Relaxed surfaces of MnRh2Al2Ga2 (R-3m)

Miller indices refer to the conventional cell with roughly a = 4.3 Å, c = 20.2 Å. A slab's termination, or an adsorbate's site, needn't be the most stable one. Unless it was free, the lattice is the bulk crystal's, which may come from another functional.

A (01-15) slab (12 Al, 12 Ga, 6 Mn and 12 Rh atoms), relaxed in RPBE:
42
Lattice="4.2895 0 0 0 18.3384 0 0 0 21.6841" pbc="T T F"
Al 0 5.001 7.54
Al 2.145 14.17 7.54
Ga 0 2.202 7.569
Rh 2.145 3.568 7.553
Ga 2.145 11.371 7.569
Rh 0 12.737 7.553
Ga 2.145 8.308 8.024
Ga 0 17.477 8.024
Mn 2.145 0.734 8.156
Mn 0 9.904 8.156
Rh 0 7.196 8.853
Rh 2.145 16.365 8.853
Al 2.145 5.561 9.081
Al 0 14.73 9.081
Al 2.145 2.828 9.92
Al 0 11.997 9.92
Rh 0 1.195 10.045
Rh 2.145 10.365 10.045
Ga 2.145 0.005 10.698
Ga 0 9.174 10.698
Mn 2.145 7.525 10.842
Mn 0 16.694 10.842
Ga 0 5.876 10.986
Ga 2.145 15.045 10.986
Rh 2.145 4.686 11.639
Rh 0 13.855 11.639
Al 0 3.053 11.764
Al 2.145 12.222 11.764
Al 0 0.32 12.603
Al 2.145 9.489 12.603
Rh 0 7.855 12.831
Rh 2.145 17.024 12.831
Mn 0 5.147 13.529
Mn 2.145 14.316 13.529
Ga 2.145 6.743 13.66
Ga 0 15.912 13.66
Al 2.145 0.88 14.144
Rh 0 2.313 14.131
Ga 2.145 3.679 14.115
Al 0 10.05 14.144
Rh 2.145 11.482 14.131
Ga 0 12.848 14.115

A (01-15) slab with H added as an adsorbate (24 Al, 24 Ga, 1 H, 12 Mn and 24 Rh atoms), relaxed in RPBE with the first 48 atoms held:
85
Lattice="8.579 0 0 0 18.3384 0 0 0 21.6841" pbc="T T F"
Ga 0 2.202 6.319
Ga 4.289 2.202 6.319
Rh 2.145 3.568 6.303
Rh 6.434 3.568 6.303
Al 0 5.001 6.29
Al 4.289 5.001 6.29
Ga 2.145 11.371 6.319
Ga 6.434 11.371 6.319
Rh 0 12.737 6.303
Rh 4.289 12.737 6.303
Al 2.145 14.17 6.29
Al 6.434 14.17 6.29
Ga 2.145 8.308 6.774
Ga 6.434 8.308 6.774
Ga 0 17.477 6.774
Ga 4.289 17.477 6.774
Mn 2.145 0.734 6.906
Mn 6.434 0.734 6.906
Mn 0 9.904 6.906
Mn 4.289 9.904 6.906
Rh 0 7.196 7.603
Rh 4.289 7.196 7.603
Rh 2.145 16.365 7.603
Rh 6.434 16.365 7.603
Al 2.145 5.561 7.831
Al 6.434 5.561 7.831
Al 0 14.73 7.831
Al 4.289 14.73 7.831
Al 2.145 2.828 8.67
Al 6.434 2.828 8.67
Al 0 11.997 8.67
Al 4.289 11.997 8.67
Rh 0 1.195 8.795
Rh 4.289 1.195 8.795
Rh 2.145 10.365 8.795
Rh 6.434 10.365 8.795
Ga 2.145 0.005 9.448
Ga 6.434 0.005 9.448
Ga 0 9.174 9.448
Ga 4.289 9.174 9.448
Mn 2.145 7.525 9.592
Mn 6.434 7.525 9.592
Mn 0 16.694 9.592
Mn 4.289 16.694 9.592
Ga 0 5.876 9.736
Ga 4.289 5.876 9.736
Ga 2.145 15.045 9.736
Ga 6.434 15.045 9.736
Rh 2.145 4.689 10.38
Rh 6.431 4.692 10.377
Rh 0 13.86 10.393
Rh 4.29 13.857 10.39
Al 4.29 3.052 10.511
Al 8.576 3.053 10.526
Al 2.147 12.224 10.512
Al 6.431 12.223 10.512
Al 0.001 0.336 11.325
Al 4.279 0.327 11.356
Al 2.15 9.482 11.353
Al 6.437 9.483 11.351
Rh 0.008 7.842 11.577
Rh 4.297 7.841 11.583
Rh 2.135 17.032 11.582
Rh 6.439 17.033 11.588
Mn 0.008 5.093 12.265
Mn 4.305 5.136 12.279
Mn 2.146 14.324 12.279
Mn 6.434 14.322 12.281
Ga 2.144 6.721 12.405
Ga 6.454 6.724 12.405
Ga 0.001 15.928 12.415
Ga 4.289 15.921 12.41
Ga 2.151 3.638 12.807
Ga 6.468 3.622 12.803
Ga 4.291 12.833 12.848
Al 6.424 0.849 12.93
Rh 4.299 2.303 12.887
Al 0.003 10.041 12.889
Al 4.293 10.04 12.893
Rh 2.147 11.475 12.878
Rh 6.437 11.475 12.878
Ga 0.002 12.836 12.853
Al 2.164 0.832 12.966
Rh 0.016 2.222 13.013
H 0.658 1.055 14.075

A (01-15) slab with H added as an adsorbate (24 Al, 24 Ga, 1 H, 12 Mn and 24 Rh atoms, net moment 0.1 μB), relaxed in RPBE with the first 48 atoms held:
85
Lattice="8.579 0 0 0 18.3384 0 0 0 21.6841" pbc="T T F"
Ga 0 2.202 6.319
Ga 4.289 2.202 6.319
Rh 2.145 3.568 6.303
Rh 6.434 3.568 6.303
Al 0 5.001 6.29
Al 4.289 5.001 6.29
Ga 2.145 11.371 6.319
Ga 6.434 11.371 6.319
Rh 0 12.737 6.303
Rh 4.289 12.737 6.303
Al 2.145 14.17 6.29
Al 6.434 14.17 6.29
Ga 2.145 8.308 6.774
Ga 6.434 8.308 6.774
Ga 0 17.477 6.774
Ga 4.289 17.477 6.774
Mn 2.145 0.734 6.906
Mn 6.434 0.734 6.906
Mn 0 9.904 6.906
Mn 4.289 9.904 6.906
Rh 0 7.196 7.603
Rh 4.289 7.196 7.603
Rh 2.145 16.365 7.603
Rh 6.434 16.365 7.603
Al 2.145 5.561 7.831
Al 6.434 5.561 7.831
Al 0 14.73 7.831
Al 4.289 14.73 7.831
Al 2.145 2.828 8.67
Al 6.434 2.828 8.67
Al 0 11.997 8.67
Al 4.289 11.997 8.67
Rh 0 1.195 8.795
Rh 4.289 1.195 8.795
Rh 2.145 10.365 8.795
Rh 6.434 10.365 8.795
Ga 2.145 0.005 9.448
Ga 6.434 0.005 9.448
Ga 0 9.174 9.448
Ga 4.289 9.174 9.448
Mn 2.145 7.525 9.592
Mn 6.434 7.525 9.592
Mn 0 16.694 9.592
Mn 4.289 16.694 9.592
Ga 0 5.876 9.736
Ga 4.289 5.876 9.736
Ga 2.145 15.045 9.736
Ga 6.434 15.045 9.736
Rh 2.144 4.689 10.389
Rh 6.434 4.693 10.386
Rh 0 13.859 10.391
Rh 4.289 13.852 10.39
Al 4.292 3.048 10.516
Al 0 3.072 10.497
Al 2.146 12.225 10.511
Al 6.433 12.225 10.511
Al 8.578 0.331 11.346
Al 4.292 0.308 11.351
Al 2.144 9.487 11.352
Al 6.434 9.488 11.352
Rh 8.578 7.849 11.583
Rh 4.288 7.859 11.578
Rh 2.138 17.025 11.582
Rh 6.44 17.02 11.579
Mn 4.289 5.16 12.279
Mn 8.573 5.152 12.325
Mn 2.145 14.317 12.28
Mn 6.434 14.316 12.28
Ga 2.148 6.74 12.409
Ga 6.427 6.743 12.413
Ga 0 15.92 12.419
Ga 4.289 15.908 12.402
Ga 2.208 3.634 12.764
Ga 6.38 3.629 12.759
Al 2.136 0.857 12.904
Al 6.452 0.858 12.9
Rh 4.291 2.258 12.905
Rh -0.001 2.382 12.908
Al -0.001 10.048 12.892
Al 4.289 10.053 12.89
Rh 2.143 11.48 12.878
Rh 6.435 11.481 12.878
Ga 0 12.844 12.856
Ga 4.289 12.843 12.867
H 0.261 3.917 13.745
